Relaxed structures: Rb3CrF6

In Rb3CrF6, a fraction x of the Rb atoms was replaced by Cs. Every composition used one cell of 10 atoms with 3 of these sites, and the atoms and the lattice relaxed.

Rb3CrF6 (Fm-3m), spin-polarized, unstable to distortion according to a learned potential, relaxed in HSE06:
{"group": "Fm-3m", "cell": {"a": 9.099}, "sites": [["Cr", "4b", 0, 0, 0.5], ["F", "24e", 0, 0, 0.29], ["Rb", "4a", 0, 0, 0], ["Rb", "8c", 0.25, 0.25, 0.25]]}

Rb3CrF6 (Fm-3m), spin-polarized, unstable to distortion according to a learned potential, relaxed in PBEsol:
{"group": "Fm-3m", "cell": {"a": 8.999}, "sites": [["Cr", "4b", 0, 0, 0.5], ["F", "24e", 0, 0, 0.2882], ["Rb", "4a", 0, 0, 0], ["Rb", "8c", 0.25, 0.25, 0.25]]}

Rb3CrF6 (Fm-3m), spin-polarized, unstable to distortion according to a learned potential, relaxed in r2SCAN:
{"group": "Fm-3m", "cell": {"a": 9.029}, "sites": [["Cr", "4b", 0, 0, 0.5], ["F", "24e", 0, 0, 0.2885], ["Rb", "4a", 0, 0, 0], ["Rb", "8c", 0.25, 0.25, 0.25]]}

Rb3CrF6 (Fm-3m), spin-polarized, unstable to distortion according to a learned potential, relaxed in r2SCAN+rVV10:
{"group": "Fm-3m", "cell": {"a": 8.965}, "sites": [["Cr", "4b", 0, 0, 0.5], ["F", "24e", 0, 0, 0.2876], ["Rb", "4a", 0, 0, 0], ["Rb", "8c", 0.25, 0.25, 0.25]]}

CsRb2CrF6 (Fm-3m), spin-polarized, unstable to distortion according to a learned potential, relaxed in HSE06:
{"group": "Fm-3m", "cell": {"a": 9.369}, "sites": [["Cr", "4b", 0, 0, 0.5], ["Cs", "4a", 0, 0, 0], ["F", "24e", 0, 0, 0.296], ["Rb", "8c", 0.25, 0.25, 0.25]]}

CsRb2CrF6 (Fm-3m), spin-polarized, unstable to distortion according to a learned potential, relaxed in PBEsol:
{"group": "Fm-3m", "cell": {"a": 9.258}, "sites": [["Cr", "4b", 0, 0, 0.5], ["Cs", "4a", 0, 0, 0], ["F", "24e", 0, 0, 0.2941], ["Rb", "8c", 0.25, 0.25, 0.25]]}

CsRb2CrF6 (Fm-3m), spin-polarized, unstable to distortion according to a learned potential, relaxed in r2SCAN:
{"group": "Fm-3m", "cell": {"a": 9.309}, "sites": [["Cr", "4b", 0, 0, 0.5], ["Cs", "4a", 0, 0, 0], ["F", "24e", 0, 0, 0.2949], ["Rb", "8c", 0.25, 0.25, 0.25]]}

CsRb2CrF6 (Fm-3m), spin-polarized, unstable to distortion according to a learned potential, relaxed in r2SCAN+rVV10:
{"group": "Fm-3m", "cell": {"a": 9.241}, "sites": [["Cr", "4b", 0, 0, 0.5], ["Cs", "4a", 0, 0, 0], ["F", "24e", 0, 0, 0.294], ["Rb", "8c", 0.25, 0.25, 0.25]]}

Cs2RbCrF6 (Fm-3m), spin-polarized, relaxed in PBEsol:
{"group": "Fm-3m", "cell": {"a": 9.117}, "sites": [["Cr", "4b", 0, 0, 0.5], ["Cs", "8c", 0.25, 0.25, 0.25], ["F", "24e", 0, 0, 0.2902], ["Rb", "4a", 0, 0, 0]]}

Cs2RbCrF6 (Fm-3m), spin-polarized, relaxed in r2SCAN:
{"group": "Fm-3m", "cell": {"a": 9.17}, "sites": [["Cr", "4b", 0, 0, 0.5], ["Cs", "8c", 0.25, 0.25, 0.25], ["F", "24e", 0, 0, 0.2909], ["Rb", "4a", 0, 0, 0]]}

Cs2RbCrF6 (Fm-3m), spin-polarized, relaxed in r2SCAN+rVV10:
{"group": "Fm-3m", "cell": {"a": 9.095}, "sites": [["Cr", "4b", 0, 0, 0.5], ["Cs", "8c", 0.25, 0.25, 0.25], ["F", "24e", 0, 0, 0.2898], ["Rb", "4a", 0, 0, 0]]}

Cs3CrF6 (Fm-3m), spin-polarized, unstable to distortion according to a learned potential, relaxed in PBEsol:
{"group": "Fm-3m", "cell": {"a": 9.343}, "sites": [["Cr", "4b", 0, 0, 0.5], ["Cs", "4a", 0, 0, 0], ["Cs", "8c", 0.25, 0.25, 0.25], ["F", "24e", 0, 0, 0.2955]]}

Cs3CrF6 (Fm-3m), spin-polarized, unstable to distortion according to a learned potential, relaxed in r2SCAN:
{"group": "Fm-3m", "cell": {"a": 9.413}, "sites": [["Cr", "4b", 0, 0, 0.5], ["Cs", "4a", 0, 0, 0], ["Cs", "8c", 0.25, 0.25, 0.25], ["F", "24e", 0, 0, 0.2966]]}

Cs3CrF6 (Fm-3m), spin-polarized, unstable to distortion according to a learned potential, relaxed in r2SCAN+rVV10:
{"group": "Fm-3m", "cell": {"a": 9.335}, "sites": [["Cr", "4b", 0, 0, 0.5], ["Cs", "4a", 0, 0, 0], ["Cs", "8c", 0.25, 0.25, 0.25], ["F", "24e", 0, 0, 0.2955]]}
